Relaxed surfaces of PbCaCu6Al8O24 (Pm-3)

Miller indices refer to the conventional cell with roughly a = 7.1 Å. A slab's termination, or an adsorbate's site, needn't be the most stable one. Unless it was free, the lattice is the bulk crystal's, which may come from another functional.

A (100) slab (16 Al, 2 Ca, 12 Cu, 48 O and 2 Pb atoms), relaxed in r2SCAN with the first 32 atoms held:
80
Lattice="7.1134 0 0 0 7.1134 0 0 0 29.2468" pbc="T T F"
O 1.358 3.557 12.32
O 5.756 3.557 12.32
O 0 1.235 12.454
O 0 5.879 12.454
Al 1.801 1.801 12.822
Al 5.312 1.801 12.822
Al 1.801 5.312 12.822
Al 5.312 5.312 12.822
O 3.557 2.304 13.266
O 3.557 4.81 13.266
O 2.17 0 13.389
O 4.944 0 13.389
Pb 0 0 14.623
Cu 3.557 0 14.623
O 1.235 2.17 14.623
O 5.879 2.17 14.623
Cu 0 3.557 14.623
Cu 3.557 3.557 14.623
O 1.235 4.944 14.623
O 5.879 4.944 14.623
O 2.17 0 15.858
O 4.944 0 15.858
O 3.557 2.304 15.981
O 3.557 4.81 15.981
Al 1.801 1.801 16.425
Al 5.312 1.801 16.425
Al 1.801 5.312 16.425
Al 5.312 5.312 16.425
O 0 1.235 16.793
O 0 5.879 16.793
O 1.358 3.557 16.927
O 5.756 3.557 16.927
O 1.501 2.332 7.447
Cu 0.145 3.557 7.441
O 1.501 4.782 7.447
O 6.1 2.108 7.491
O 6.1 5.005 7.491
Pb 6.989 0 7.666
Cu 2.806 3.557 7.881
O 1.866 0 8.551
O 5.11 0 8.701
O 3.556 2.241 8.892
O 3.556 4.873 8.892
Al 1.792 1.694 9.324
Al 5.322 1.784 9.254
Al 5.322 5.33 9.254
Al 1.792 5.42 9.324
O 0.003 1.298 9.785
O 1.386 3.557 9.811
O 5.728 3.557 9.777
O 0.003 5.815 9.785
Cu 0 3.557 11.038
Ca 3.572 3.557 11.026
Cu 3.581 0 11.074
Cu 7.104 0 11.094
O 2.315 1.328 11.076
O 4.814 1.356 11.068
O 2.315 5.786 11.076
O 4.814 5.757 11.068
Cu 3.557 0 18.101
Ca 3.557 3.557 18.139
Cu 0 0 18.152
O 2.315 1.351 18.16
O 4.798 1.351 18.16
O 2.315 5.762 18.16
O 4.798 5.762 18.16
Cu 0 3.557 18.295
O 0 1.401 19.422
O 0 5.712 19.422
O 1.5 3.557 19.666
O 5.613 3.557 19.665
Al 1.758 1.701 19.861
Al 5.356 1.701 19.861
Al 1.758 5.413 19.861
Al 5.356 5.413 19.861
O 3.557 1.816 20.555
O 3.557 5.297 20.555
O 1.79 0 20.676
O 5.323 0 20.676
Cu 3.557 0 20.875

A (100) slab (16 Al, 2 Ca, 12 Cu, 48 O and 2 Pb atoms), relaxed in r2SCAN with the first 28 atoms held:
80
Lattice="7.1134 0 0 0 7.1134 0 0 0 28.0119" pbc="T T F"
O 1.358 3.557 12.32
O 5.756 3.557 12.32
O 0 1.235 12.454
O 0 5.879 12.454
Al 1.801 1.801 12.822
Al 5.312 1.801 12.822
Al 1.801 5.312 12.822
Al 5.312 5.312 12.822
O 3.557 2.304 13.266
O 3.557 4.81 13.266
O 2.17 0 13.389
O 4.944 0 13.389
Pb 0 0 14.623
Cu 3.557 0 14.623
O 1.235 2.17 14.623
O 5.879 2.17 14.623
Cu 0 3.557 14.623
Cu 3.557 3.557 14.623
O 1.235 4.944 14.623
O 5.879 4.944 14.623
O 2.17 0 15.858
O 4.944 0 15.858
O 3.557 2.304 15.981
O 3.557 4.81 15.981
Al 1.801 1.801 16.425
Al 5.312 1.801 16.425
Al 1.801 5.312 16.425
Al 5.312 5.312 16.425
Pb 6.998 0 6.917
Cu 0.089 3.557 7.415
O 6.043 2.188 7.487
O 1.454 2.331 7.461
O 1.454 4.782 7.461
O 6.043 4.925 7.487
Cu 2.808 3.557 7.788
Cu 3.541 0 8.302
O 1.775 0 8.576
O 5.298 0 8.565
O 3.569 1.961 8.679
O 3.569 5.153 8.679
Al 5.458 1.808 9.221
Al 5.458 5.306 9.221
Al 1.675 1.728 9.339
Al 1.675 5.385 9.339
O 7.111 1.325 9.843
O 1.455 3.557 9.804
O 5.668 3.557 9.797
O 7.111 5.789 9.843
O 4.816 1.356 11.031
Cu 7.11 3.557 11.05
O 4.816 5.758 11.031
Cu 3.579 0 11.088
Cu 7.093 0 11.118
O 2.323 1.35 11.054
Ca 3.582 3.557 11.111
O 2.323 5.764 11.054
O 0 1.224 16.737
O 0 5.889 16.737
O 1.356 3.557 17.044
O 5.757 3.557 17.044
Cu 0 0 18.134
Cu 3.557 0 18.127
O 2.302 1.336 18.135
O 4.811 1.336 18.135
O 2.302 5.778 18.135
O 4.811 5.778 18.135
Ca 3.557 3.557 18.283
Cu 0 3.557 18.394
O 0 1.386 19.407
O 0 5.727 19.407
O 1.427 3.557 19.68
O 5.686 3.557 19.68
Al 1.851 1.662 19.889
Al 5.262 1.662 19.889
Al 1.851 5.451 19.889
Al 5.262 5.451 19.889
O 3.557 2.029 20.389
O 3.557 5.085 20.389
O 1.797 0 20.568
O 5.316 0 20.568

A (100) slab (32 Al, 4 Ca, 24 Cu, 96 O and 4 Pb atoms), relaxed in r2SCAN:
160
Lattice="7.1134 0 0 0 14.2268 0 0 0 29.2468" pbc="T T F"
Ca 3.557 10.437 7.311
Cu 0 10.732 7.446
O 1.379 9.588 7.478
O 5.735 9.588 7.478
O 1.232 12.111 7.49
O 5.881 12.111 7.49
Cu 0 13.507 7.782
Cu 3.557 0.074 8.244
O 1.624 0.192 8.528
O 5.489 0.192 8.528
O 3.557 1.832 8.531
O 3.557 5.477 8.634
O 3.557 8.647 8.621
O 3.557 12.523 8.56
O 1.34 7.066 9.019
O 5.773 7.066 9.019
Al 1.835 8.838 9.134
Al 5.278 8.838 9.134
Al 1.86 12.271 9.284
Al 5.253 12.271 9.284
Al 1.858 1.898 9.356
Al 5.256 1.898 9.356
Al 1.946 5.405 9.385
Al 5.167 5.405 9.385
O 0 2.176 9.509
O 0 4.93 9.59
O 2.191 3.611 9.825
O 4.922 3.611 9.825
O 0 9.247 9.797
O 2.265 10.599 9.773
O 4.848 10.599 9.773
O 0 12.123 9.793
Cu 0 3.592 10.865
Pb 0 7.174 10.851
O 2.209 1.246 11.036
O 4.904 1.246 11.036
Cu 0 10.631 11.035
O 2.199 12.971 11
O 4.914 12.971 11
Cu 3.557 3.604 11.114
O 2.238 5.869 11.143
O 4.875 5.869 11.143
Cu 3.557 7.143 11.135
O 2.194 8.365 11.103
O 4.919 8.365 11.103
Cu 3.557 10.593 11.1
Cu 3.557 14.211 11.085
Pb 0 14.182 11.196
O 0 2.193 12.172
O 0 4.994 12.15
O 0 9.263 12.287
O 0 12.022 12.298
O 2.309 3.565 12.462
O 4.804 3.565 12.462
O 2.302 10.655 12.458
O 4.811 10.655 12.458
Al 1.798 1.814 12.853
Al 5.316 1.814 12.853
Al 1.785 5.345 12.87
Al 5.328 5.345 12.87
Al 1.789 8.884 12.875
Al 5.325 8.884 12.875
Al 1.803 12.394 12.873
Al 5.31 12.394 12.873
O 1.249 14.22 13.207
O 5.864 14.22 13.207
O 3.557 1.355 13.332
O 1.235 7.112 13.282
O 5.878 7.112 13.282
O 3.557 12.869 13.323
O 3.557 5.75 13.426
O 3.557 8.466 13.411
O 1.341 2.291 14.598
O 5.773 2.291 14.598
Cu 0 3.55 14.613
Ca 3.557 3.548 14.618
O 1.341 4.809 14.614
O 5.773 4.809 14.614
Cu 0 7.111 14.64
O 1.341 9.405 14.648
O 5.773 9.405 14.648
Cu 0 10.663 14.634
Ca 3.557 10.661 14.629
O 1.341 11.922 14.633
O 5.773 11.922 14.633
Cu 0 14.224 14.607
Cu 3.557 14.224 14.586
Cu 3.557 7.111 14.661
O 3.557 1.352 15.835
O 3.557 12.864 15.821
O 3.557 5.756 15.924
O 3.557 8.468 15.915
O 1.249 7.107 16.04
O 5.864 7.107 16.04
O 1.235 14.225 15.965
O 5.878 14.225 15.965
Al 1.789 1.771 16.371
Al 5.325 1.771 16.371
Al 1.803 5.281 16.373
Al 5.31 5.281 16.373
Al 1.798 8.927 16.394
Al 5.316 8.927 16.394
Al 1.785 12.459 16.377
Al 5.328 12.459 16.377
O 2.302 3.541 16.789
O 4.811 3.541 16.789
O 2.309 10.678 16.785
O 4.804 10.678 16.785
O 0 4.909 16.948
O 0 2.15 16.96
O 0 9.306 17.074
O 0 12.107 17.096
Cu 3.557 0.03 18.112
O 2.194 1.251 18.144
O 4.919 1.251 18.144
Cu 3.557 3.479 18.146
Pb 0 7.069 18.051
Cu 3.557 10.717 18.133
O 2.238 12.982 18.103
O 4.875 12.982 18.103
Cu 0 3.518 18.212
O 2.199 5.858 18.247
O 4.914 5.858 18.247
Cu 3.557 7.098 18.162
O 2.209 8.359 18.211
O 4.904 8.359 18.211
Pb 0 0.061 18.396
Cu 0 10.705 18.381
O 0 2.133 19.45
O 2.191 10.725 19.422
O 4.922 10.725 19.422
O 2.265 3.485 19.474
O 4.848 3.485 19.474
O 0 5.01 19.454
O 0 9.289 19.738
O 0 12.044 19.657
Al 1.858 9.012 19.891
Al 5.256 9.012 19.891
Al 1.946 12.518 19.862
Al 5.167 12.518 19.862
Al 1.86 5.158 19.963
Al 5.253 5.158 19.963
Al 1.835 1.724 20.113
Al 5.278 1.724 20.113
O 1.34 14.179 20.228
O 5.773 14.179 20.228
O 3.557 1.533 20.626
O 3.557 12.59 20.613
O 3.557 5.409 20.687
O 1.624 7.306 20.718
O 5.489 7.306 20.718
O 3.557 8.945 20.716
Cu 3.557 7.187 21.003
Cu 0 6.394 21.464
O 1.379 2.475 21.769
O 5.735 2.475 21.769
Cu 0 3.618 21.801
O 1.232 4.998 21.757
O 5.881 4.998 21.757
Ca 3.557 3.324 21.936

A (110) slab (24 Al, 3 Ca, 18 Cu, 72 O and 3 Pb atoms), relaxed in r2SCAN with the first 48 atoms held:
120
Lattice="7.1134 0 0 0 10.0599 0 0 0 29.4617" pbc="T T F"
O 2.304 3.475 11.871
O 4.81 3.475 11.871
O 1.235 8.526 11.892
O 5.879 8.526 11.892
O 1.358 5.916 12.54
O 5.756 5.916 12.54
O 2.17 0.873 12.553
O 4.944 0.873 12.553
O 0 2.407 12.765
O 3.557 7.471 12.757
Pb 0 0 13.426
Cu 3.557 0 13.426
Al 1.801 2.547 13.426
Al 5.312 2.547 13.426
Cu 0 5.03 13.426
Ca 3.557 5.03 13.426
Al 1.801 7.513 13.426
Al 5.312 7.513 13.426
O 3.557 2.589 14.095
O 0 7.653 14.087
O 1.358 4.144 14.312
O 5.756 4.144 14.312
O 2.17 9.187 14.299
O 4.944 9.187 14.299
O 1.235 1.534 14.96
O 5.879 1.534 14.96
O 2.304 6.585 14.981
O 4.81 6.585 14.981
O 0 9.399 15.833
Cu 0 2.515 15.941
Cu 3.557 2.515 15.941
O 3.557 4.361 15.867
Al 1.801 5.03 15.909
Al 5.312 5.03 15.909
Cu 0 7.545 15.941
Cu 3.557 7.545 15.941
Al 1.801 0 15.973
Al 5.312 0 15.973
O 3.557 0.669 16.015
O 0 5.691 16.049
O 1.235 3.496 16.922
O 5.879 3.496 16.922
O 2.304 8.505 16.901
O 4.81 8.505 16.901
O 1.358 0.886 17.57
O 5.756 0.886 17.57
O 2.17 5.903 17.583
O 4.944 5.903 17.583
Pb 0 5.273 7.274
O 1.334 1.158 7.506
O 5.78 1.158 7.506
O 2.233 6.156 7.457
O 4.88 6.156 7.457
O 3.557 2.483 7.815
O 0 7.406 7.758
Cu 0 0.18 8.285
Ca 3.557 0.154 8.344
Cu 3.557 5.171 8.28
Al 1.875 2.527 8.563
Al 5.238 2.527 8.563
Al 1.663 7.496 8.577
Al 5.45 7.496 8.577
O 3.557 7.695 8.993
O 0 2.642 9.085
O 2.145 4.242 9.134
O 4.969 4.242 9.134
O 1.409 9.247 9.115
O 5.704 9.247 9.115
O 2.306 1.549 10.03
O 4.808 1.549 10.03
O 1.272 6.624 10.08
O 5.841 6.624 10.08
O 3.557 9.377 10.811
Al 1.792 10.032 10.85
Al 5.322 10.032 10.85
Cu 0 2.49 10.929
O 0 4.32 10.883
Al 1.757 5.016 10.863
Al 5.356 5.016 10.863
O 3.557 5.67 10.944
Cu 3.557 7.526 10.886
O 0 0.619 10.997
Cu 3.557 2.5 10.98
Cu 0 7.53 11.005
O 3.557 2.413 17.806
O 0 7.395 17.818
Pb 0 5.031 18.407
Cu 3.557 5.01 18.41
Cu 0 10.037 18.396
Ca 3.557 0.001 18.473
Al 1.788 2.477 18.48
Al 5.326 2.477 18.48
Al 1.829 7.552 18.467
Al 5.284 7.552 18.467
O 0 2.827 19.145
O 3.557 7.681 19.159
O 2.231 4.128 19.314
O 4.883 4.128 19.314
O 1.327 9.148 19.291
O 5.787 9.148 19.291
O 2.265 1.463 20.048
O 4.849 1.463 20.048
O 1.26 6.444 20.016
O 5.854 6.444 20.016
Al 1.918 4.913 20.941
Al 5.195 4.913 20.941
Al 1.637 9.957 20.889
Al 5.476 9.957 20.889
Cu 3.557 2.407 20.992
Cu 0 7.431 20.961
Cu 3.557 7.697 21.149
O 3.557 9.526 21.098
Cu 0 2.683 21.226
O 0 4.519 21.225
O 0 0.762 21.314
O 3.557 5.791 21.327
O 2.171 3.325 21.809
O 4.943 3.325 21.809
O 1.384 8.356 21.767
O 5.729 8.356 21.767

A (210) slab (32 Al, 4 Ca, 24 Cu, 96 O and 4 Pb atoms), relaxed in r2SCAN with the first 83 atoms held:
160
Lattice="7.1134 0 0 0 15.906 0 0 0 29.8877" pbc="T T F"
O 2.17 2.077 11.796
O 4.944 2.077 11.796
O 3.557 12.909 11.757
Al 1.801 5.598 12.049
Al 5.312 5.598 12.049
Al 1.801 13.53 12.008
Al 5.312 13.53 12.008
O 1.358 9.074 12.274
O 5.756 9.074 12.274
O 0 14.113 12.35
O 1.235 11.755 12.484
O 5.879 11.755 12.484
O 3.557 5.426 12.697
Cu 0 0 12.834
Cu 3.557 0 12.834
Cu 0 7.953 12.834
Ca 3.557 7.953 12.834
O 3.557 10.48 12.971
O 1.235 4.151 13.184
O 5.879 4.151 13.184
O 0 1.793 13.318
O 1.358 6.832 13.394
O 5.756 6.832 13.394
Al 1.801 10.308 13.619
Al 5.312 10.308 13.619
Al 1.801 2.376 13.66
Al 5.312 2.376 13.66
O 3.557 2.997 13.911
O 2.17 13.829 13.872
O 4.944 13.829 13.872
O 2.304 0.607 14.049
O 4.81 0.607 14.049
O 0 10.232 14.29
Cu 0 4.772 14.425
Cu 3.557 4.772 14.425
Pb 0 12.725 14.425
Cu 3.557 12.725 14.425
O 0 15.218 14.559
O 2.304 8.936 14.801
O 4.81 8.936 14.801
O 3.557 6.547 14.938
O 2.17 11.62 14.977
O 4.944 11.62 14.977
Al 1.801 7.168 15.189
Al 5.312 7.168 15.189
Al 1.801 15.141 15.23
Al 5.312 15.141 15.23
O 1.358 2.711 15.455
O 5.756 2.711 15.455
O 0 7.751 15.531
O 1.235 5.392 15.665
O 5.879 5.392 15.665
O 3.557 14.97 15.878
Cu 0 1.591 16.015
Ca 3.557 1.591 16.015
Cu 0 9.544 16.015
Cu 3.557 9.544 16.015
O 3.557 4.118 16.153
O 1.235 13.695 16.365
O 5.879 13.695 16.365
O 0 11.337 16.499
O 1.358 0.47 16.576
O 5.756 0.47 16.576
Al 1.801 3.946 16.8
Al 5.312 3.946 16.8
Al 1.801 11.919 16.841
Al 5.312 11.919 16.841
O 2.17 7.467 17.054
O 4.944 7.467 17.054
O 3.557 12.541 17.092
O 2.304 10.151 17.23
O 4.81 10.151 17.23
O 0 3.87 17.472
Pb 0 6.362 17.606
Cu 3.557 6.362 17.606
Cu 0 14.315 17.606
Cu 3.557 14.315 17.606
O 0 8.855 17.74
O 2.304 2.574 17.982
O 4.81 2.574 17.982
O 3.557 0.184 18.119
O 2.17 5.258 18.158
O 4.944 5.258 18.158
O 2.141 10.572 7.655
O 4.972 10.572 7.655
Pb 0 9.659 7.967
Cu 3.557 9.473 8.094
O 0 11.909 8.261
O 2.335 8.233 8.667
O 4.779 8.233 8.667
Al 1.697 11.832 9.01
Al 5.417 11.832 9.01
O 1.35 15.617 9.146
O 5.763 15.617 9.146
O 3.557 11.975 9.34
Cu 3.557 7.232 9.643
Cu 0 14.472 9.59
Ca 3.557 14.463 9.612
O 0 8.37 9.817
O 3.557 0.941 9.868
O 1.399 13.292 10.105
O 5.714 13.292 10.105
O 1.311 10.559 10.191
O 5.802 10.559 10.191
Al 1.674 8.752 10.475
Al 5.439 8.752 10.475
Al 1.885 0.715 10.551
Al 5.229 0.715 10.551
O 2.158 4.269 10.697
O 4.956 4.269 10.697
O 3.557 9.374 10.71
O 2.261 7.022 10.902
O 4.853 7.022 10.902
O 0 0.825 11.066
Cu 3.557 3.178 11.196
Cu 3.557 11.143 11.209
Pb 0 3.414 11.302
Cu 0 11.13 11.327
O 0 5.579 11.414
O 2.298 15.265 11.675
O 4.815 15.265 11.675
Al 1.687 0.786 18.297
Al 5.426 0.786 18.297
Al 1.842 8.745 18.399
Al 5.271 8.745 18.399
O 1.349 12.239 18.613
O 5.764 12.239 18.613
O 1.334 14.936 18.783
O 5.779 14.936 18.783
O 0 1.457 18.936
O 3.557 8.66 19.077
Cu 0 11.083 19.105
Cu 3.557 3.148 19.208
Ca 3.557 11.099 19.185
Cu 0 3.275 19.385
O 1.254 7.217 19.512
O 5.859 7.217 19.512
O 3.557 13.631 19.55
O 1.345 9.981 19.697
O 5.768 9.981 19.697
Al 1.698 13.485 19.892
Al 5.415 13.485 19.892
O 0 5.015 19.978
Al 1.916 5.473 19.952
Al 5.198 5.473 19.952
O 2.2 3.719 20.301
O 4.914 3.719 20.301
O 3.557 6.193 20.586
Cu 0 7.805 20.724
O 0 13.756 20.663
Cu 3.557 8.045 21.044
O 1.818 12.116 21.294
O 5.296 12.116 21.294
O 3.557 9.877 21.514
Al 1.677 10.157 21.482
Al 5.437 10.157 21.482
Cu 0 12.237 21.584
O 1.496 8.342 21.754
O 5.617 8.342 21.754
O 0 10.544 22.19

A (201) slab (32 Al, 4 Ca, 24 Cu, 96 O and 4 Pb atoms), relaxed in r2SCAN with the first 63 atoms held:
160
Lattice="7.1134 0 0 0 15.906 0 0 0 28.6813" pbc="T T F"
O 2.17 5.81 11.796
O 4.944 5.81 11.796
O 0 4.288 12.079
Cu 0 1.591 12.282
Ca 3.557 1.591 12.282
Cu 0 9.544 12.282
Cu 3.557 9.544 12.282
O 0 14.8 12.484
O 2.17 13.277 12.768
O 4.944 13.277 12.768
O 3.557 7.816 12.936
O 1.235 10.784 12.902
O 5.879 10.784 12.902
Al 1.801 7.168 13.108
Al 5.312 7.168 13.108
Al 1.801 15.141 13.067
Al 5.312 15.141 13.067
O 0 6.497 13.184
O 2.304 3.557 13.265
O 4.81 3.557 13.265
O 1.358 1.03 13.403
O 5.756 1.03 13.403
O 3.557 15.393 13.688
Cu 0 4.772 13.872
Cu 3.557 4.772 13.872
Pb 0 12.725 13.872
Cu 3.557 12.725 13.872
O 3.557 10.057 14.057
O 1.358 8.513 14.342
O 5.756 8.513 14.342
O 2.304 5.986 14.48
O 4.81 5.986 14.48
Al 1.801 2.376 14.637
Al 5.312 2.376 14.637
O 0 3.047 14.561
Al 1.801 10.308 14.678
Al 5.312 10.308 14.678
O 3.557 1.728 14.809
O 1.235 14.665 14.843
O 5.879 14.665 14.843
O 2.17 12.173 14.977
O 4.944 12.173 14.977
O 0 10.65 15.261
Cu 0 0 15.463
Cu 3.557 0 15.463
Cu 0 7.953 15.463
Ca 3.557 7.953 15.463
O 0 5.256 15.665
O 2.17 3.733 15.949
O 4.944 3.733 15.949
O 1.235 1.241 16.083
O 5.879 1.241 16.083
O 3.557 14.178 16.117
Al 1.801 5.598 16.248
Al 5.312 5.598 16.248
Al 1.801 13.53 16.289
Al 5.312 13.53 16.289
O 2.304 9.92 16.446
O 4.81 9.92 16.446
O 0 12.859 16.365
O 1.358 7.393 16.584
O 5.756 7.393 16.584
O 3.557 5.849 16.869
Pb 0 0.723 7.174
O 3.557 13.698 7.787
O 1.424 11.863 7.862
O 5.69 11.863 7.862
Cu 3.557 15.483 8.229
O 1.78 15.364 8.369
O 5.333 15.364 8.369
O 1.276 2.032 8.507
O 5.837 2.032 8.507
Al 1.732 13.5 8.481
Al 5.382 13.5 8.481
Cu 0 11.202 8.898
Ca 3.557 11.213 9.046
O 0 13.687 9.016
Cu 0 3.214 9.107
Cu 3.557 3.003 9.167
O 3.557 1.09 9.385
O 0 8.345 9.373
O 2.183 7.036 9.571
O 4.931 7.036 9.571
O 1.254 4.392 9.667
O 5.86 4.392 9.667
Al 1.67 0.793 9.892
Al 5.443 0.793 9.892
Pb 0 6.221 9.976
O 1.387 10.558 10.042
O 5.726 10.558 10.042
O 0 0.118 10.13
Al 1.707 8.723 10.094
Al 5.406 8.723 10.094
O 2.317 13.102 10.147
O 4.796 13.102 10.147
O 3.557 9.096 10.381
Cu 3.557 6.396 10.661
Cu 0 14.282 10.742
Cu 3.557 14.305 10.776
O 3.557 3.662 10.884
O 1.397 2.147 11.157
O 5.717 2.147 11.157
O 2.303 15.541 11.274
O 4.81 15.541 11.274
Al 1.79 11.873 11.449
Al 5.324 11.873 11.449
O 0 12.545 11.41
Al 1.776 4 11.5
Al 5.338 4 11.5
O 3.557 11.263 11.608
O 1.282 8.382 11.781
O 5.832 8.382 11.781
Pb 0 3.194 16.98
Cu 3.557 3.172 17.016
Cu 3.557 11.121 17.019
Cu 0 11.147 17.05
O 3.557 0.482 17.238
O 0 9.395 17.63
O 2.304 12.357 17.607
O 4.809 12.357 17.607
O 1.333 14.848 17.609
O 5.781 14.848 17.609
Al 1.769 0.788 17.842
Al 5.344 0.788 17.842
Al 1.738 8.754 17.975
Al 5.375 8.754 17.975
O 2.24 2.608 18.143
O 4.873 2.608 18.143
O 1.252 4.992 18.058
O 5.861 4.992 18.058
O 3.557 8.195 18.059
O 0 1.365 18.37
Cu 0 6.228 18.637
Ca 3.557 14.265 18.614
Cu 3.557 6.514 18.714
O 0 11.823 18.792
Cu 0 14.202 18.759
O 1.412 7.287 19.137
O 5.702 7.287 19.137
O 1.848 10.096 19.206
O 5.265 10.096 19.206
Al 1.86 11.863 19.308
Al 5.253 11.863 19.308
Al 1.916 3.859 19.434
Al 5.198 3.859 19.434
O 3.557 4.787 19.529
O 2.264 0.38 19.576
O 4.85 0.38 19.576
O 0 3.602 19.866
O 3.557 12.027 19.943
O 1.409 13.654 19.949
O 5.705 13.654 19.949
Cu 3.557 1.54 20.24
Cu 0 1.87 20.462
O 2.151 2.627 20.776
O 4.962 2.627 20.776
Al 1.82 15.158 20.867
Al 5.294 15.158 20.867
O 0 15.862 21.137
O 3.557 14.999 21.433
